Relaxed surfaces of Sr3Pt2 (R-3)

Miller indices refer to the conventional cell with roughly a = 9.3 Å, c = 17.8 Å. A slab's termination, or an adsorbate's site, needn't be the most stable one. Unless it was free, the lattice is the bulk crystal's, which may come from another functional.

A (10-11) slab (12 Pt and 18 Sr atoms), relaxed in r2SCAN:
30
Lattice="8.0053 0 0 -2.5718 7.5809 0 0 0 28.8316" pbc="T T F"
Sr 4.093 0.077 7.975
Pt 6.234 2.112 7.97
Sr 3.976 4.033 8.373
Sr 0.048 0.028 9.122
Sr 0.055 3.987 9.513
Pt 2.383 1.854 9.851
Pt 2.847 6.186 10.319
Sr 5.43 1.788 10.842
Pt 5.448 5.085 10.961
Pt 0.443 1.786 11.873
Sr 0.135 7.149 11.866
Sr 2.769 3.772 12.214
Sr 4.272 7.013 13.144
Sr 6.642 3.73 13.631
Pt 4.41 1.419 13.825
Pt 3.885 4.111 15.007
Sr 1.654 1.8 15.2
Sr 1.451 6.098 15.687
Sr 5.526 1.758 16.617
Pt -0.153 3.744 16.958
Sr 5.589 5.961 16.965
Pt 2.847 0.444 17.87
Sr 2.865 3.742 17.989
Pt 2.876 6.925 18.512
Pt 5.912 3.676 18.981
Sr 0.235 1.542 19.319
Sr 0.242 5.502 19.709
Sr 4.319 1.497 20.458
Pt 2.061 3.417 20.862
Sr 4.202 5.453 20.856

A (11-20) slab (36 Pt and 54 Sr atoms), relaxed in r2SCAN:
90
Lattice="12.2914 0 0 3.7276 15.5706 0 0 0 29.3905" pbc="T T F"
Sr 10.404 3.028 7.665
Sr 12.458 10.941 7.796
Sr 4.051 14.694 7.827
Pt 12.267 4.87 8.918
Sr 10.671 7.38 8.861
Sr 12.394 15.132 8.868
Sr 6.817 5.291 9.037
Sr 8.747 13.019 8.994
Pt 14.323 12.872 9.09
Pt 4.89 7.645 9.446
Pt 6.376 14.993 9.621
Sr 1.564 2.403 9.822
Pt 8.357 2.512 9.8
Pt 10.303 10.334 9.843
Sr 3.595 10.366 9.767
Pt 10.981 1.201 10.04
Sr 5.354 1.495 10.043
Sr 7.315 9.344 10.039
Sr 2.138 6.537 10.127
Pt 12.863 9.231 10.303
Pt 4.374 4.368 10.638
Pt 6.217 12.373 10.589
Sr 10.488 4.277 11.233
Sr 12.365 12.122 11.335
Sr 3.775 14.19 11.279
Pt 8.37 6.7 11.426
Pt 10.233 14.496 11.406
Sr 8.806 0.773 12.335
Sr 5.278 7.021 12.293
Sr 7.03 3.869 12.365
Sr 10.666 8.508 12.37
Sr 8.913 11.674 12.353
Sr 7.242 14.829 12.425
Pt 7.606 8.83 13.212
Pt 5.742 1.124 13.253
Sr 3.555 3.503 13.429
Sr 5.491 11.242 13.422
Sr 14.125 9.173 13.598
Sr 12.253 1.5 13.754
Pt 9.714 3.297 14.111
Pt 11.593 11.07 14.144
Pt 5.002 14.238 14.392
Pt 3.224 6.47 14.534
Sr 8.65 6.226 14.643
Sr 10.579 14.089 14.558
Sr 12.583 5.451 14.748
Sr 14.381 13.16 14.832
Pt 5.717 5.208 14.856
Pt 7.667 13.01 14.999
Pt 9.639 0.608 15.246
Pt 11.518 8.381 15.279
Sr 8.979 10.178 15.637
Sr 7.108 2.505 15.793
Sr 3.45 0.436 15.968
Sr 5.387 8.175 15.961
Pt 3.199 10.554 16.138
Pt 1.335 2.848 16.179
Sr 0.028 0.004 17.038
Sr 10.566 3.17 17.02
Sr 1.911 7.809 17.026
Sr 5.427 12.42 16.965
Sr 3.663 4.657 17.097
Sr 12.427 10.905 17.056
Pt 12.863 4.978 17.965
Pt 14.727 12.752 17.984
Sr 8.894 13.058 18.112
Sr 12.595 15.126 18.055
Sr 10.745 7.401 18.157
Pt 4.568 7.31 18.752
Pt 6.452 14.875 18.801
Pt 8.369 2.447 19.088
Sr 6.803 5.141 19.264
Sr 3.587 10.183 19.348
Sr 1.626 2.334 19.351
Pt 10.252 10.477 19.35
Pt 10.93 1.344 19.547
Sr 5.346 1.312 19.624
Pt 12.875 9.166 19.591
Sr 7.378 9.275 19.569
Pt 6.293 12.255 19.769
Pt 4.052 4.033 19.944
Pt 10.637 14.376 20.3
Sr 2.124 6.387 20.353
Sr 3.922 14.23 20.396
Sr 10.562 4.298 20.53
Pt 8.966 6.808 20.472
Sr 12.566 12.116 20.523
Sr 8.775 0.737 21.594
Sr 8.618 12.555 21.564
Sr 10.829 8.65 21.725

A (0001) slab (24 Pt and 36 Sr atoms), relaxed in r2SCAN:
60
Lattice="9.327 0 0 0 16.1549 0 0 0 27.2468" pbc="T T F"
Sr 9.263 0.002 7.637
Sr 2.589 10.478 8.946
Sr 3.596 5.087 8.969
Sr 7.948 8.601 9.034
Sr 3.4 0.713 9.105
Sr 8.189 12.801 9.145
Sr 7.016 2.674 9.195
Pt 0.81 2.37 9.474
Pt 1.644 14.282 9.462
Pt 6.796 15.701 9.516
Pt 6.45 5.874 9.711
Pt 1.869 7.609 9.655
Pt 5.699 10.702 9.656
Sr 4.635 13.516 9.954
Sr 0.037 5.289 10.076
Sr 4.671 8.079 10.995
Sr 0 0.005 11.23
Pt 2.652 5.861 11.83
Pt 7.594 7.442 11.826
Pt 3.761 10.935 11.752
Pt 7.272 13.929 11.781
Pt 2.958 15.494 11.809
Pt 8.399 2.883 11.885
Sr 5.787 0.534 12.336
Sr 2.227 2.816 12.31
Sr 1.348 12.799 12.261
Sr 5.894 4.759 12.421
Sr 1.127 8.65 12.356
Sr 6.933 10.833 12.366
Sr 4.683 13.441 13.584
Sr 9.307 5.406 13.663
Sr 8.097 14.088 14.826
Sr 8.204 2.159 14.911
Sr 7.057 8.015 14.881
Sr 3.536 10.198 14.891
Sr 2.436 16.031 14.937
Sr 3.315 6.048 14.985
Pt 1.706 3.353 15.438
Pt 6.397 11.406 15.42
Pt 2.011 12.986 15.417
Pt 5.591 15.964 15.362
Pt 6.719 4.918 15.466
Pt 0.903 7.913 15.495
Sr 4.663 2.688 16.017
Sr 9.32 10.768 16.251
Sr 4.627 13.559 17.171
Sr 0.028 5.332 17.293
Pt 7.541 12.974 17.536
Pt 8.291 8.146 17.591
Pt 2.795 11.239 17.592
Pt 7.194 3.146 17.731
Pt 3.853 0.323 17.773
Pt 3.019 4.565 17.785
Sr 6.975 0.019 18.052
Sr 1.263 1.98 18.142
Sr 5.801 6.046 18.102
Sr 6.042 10.246 18.213
Sr 2.074 8.369 18.301
Sr 1.067 13.761 18.278
Sr 4.728 2.691 19.61

A (10-10) slab (24 Pt and 36 Sr atoms), relaxed in r2SCAN:
60
Lattice="9.327 0 0 0 17.7703 0 0 0 24.7885" pbc="T T F"
Sr 8.328 10.513 7.715
Sr 1.007 7.041 7.891
Pt 7.398 13.528 8.052
Sr 2.009 1.351 8.208
Sr 4.722 11.845 8.18
Sr 4.739 8.167 8.273
Sr 4.796 15.512 8.305
Pt 1.923 16.127 8.305
Sr 7.11 4.62 8.447
Pt 8.342 1.747 8.529
Sr 8.368 16.477 8.729
Pt 0.68 4.073 8.764
Pt 2.052 9.999 8.816
Sr 1.273 13.232 9.008
Pt 7.631 7.755 9.123
Pt 6.411 10.031 10.139
Sr 3.274 4.624 10.314
Sr 5.84 1.285 10.404
Pt 2.664 7.745 10.452
Pt 3.884 13.665 10.65
Sr 6.914 13.125 10.88
Sr 9.262 5.904 11.137
Sr 0.034 9.501 11.111
Sr 9.323 2.34 11.204
Pt 5.609 15.976 11.155
Sr 2.472 16.468 11.193
Sr 3.627 10.605 11.411
Pt 6.682 4.141 11.471
Pt 2.947 1.807 11.638
Sr 5.927 7.233 11.727
Sr 8.064 16.461 13.062
Pt 1.717 4.117 13.151
Pt 7.308 1.782 13.317
Sr 1.036 13.089 13.377
Sr 4.668 3.583 13.585
Sr 2.191 7.226 13.596
Pt 8.381 7.718 13.633
Sr 4.728 0.02 13.652
Sr 4.63 14.193 13.678
Sr 7.076 10.568 13.909
Pt 0.78 10.029 14.138
Pt 2 15.949 14.337
Sr 8.151 4.638 14.384
Sr 1.389 1.299 14.475
Pt 7.58 13.663 14.65
Pt 6.36 15.939 15.665
Sr 3.391 10.462 15.781
Pt 3.984 1.851 16.025
Pt 2.611 13.695 15.973
Sr 5.623 7.217 16.059
Sr 6.88 1.303 16.341
Pt 5.649 4.177 16.26
Pt 2.741 7.566 16.483
Sr 9.195 8.182 16.483
Sr 9.252 15.527 16.515
Sr 2.655 4.572 16.58
Sr 9.269 11.849 16.608
Pt 6.592 10.166 16.736
Sr 3.657 16.652 16.897
Sr 5.663 13.181 17.073
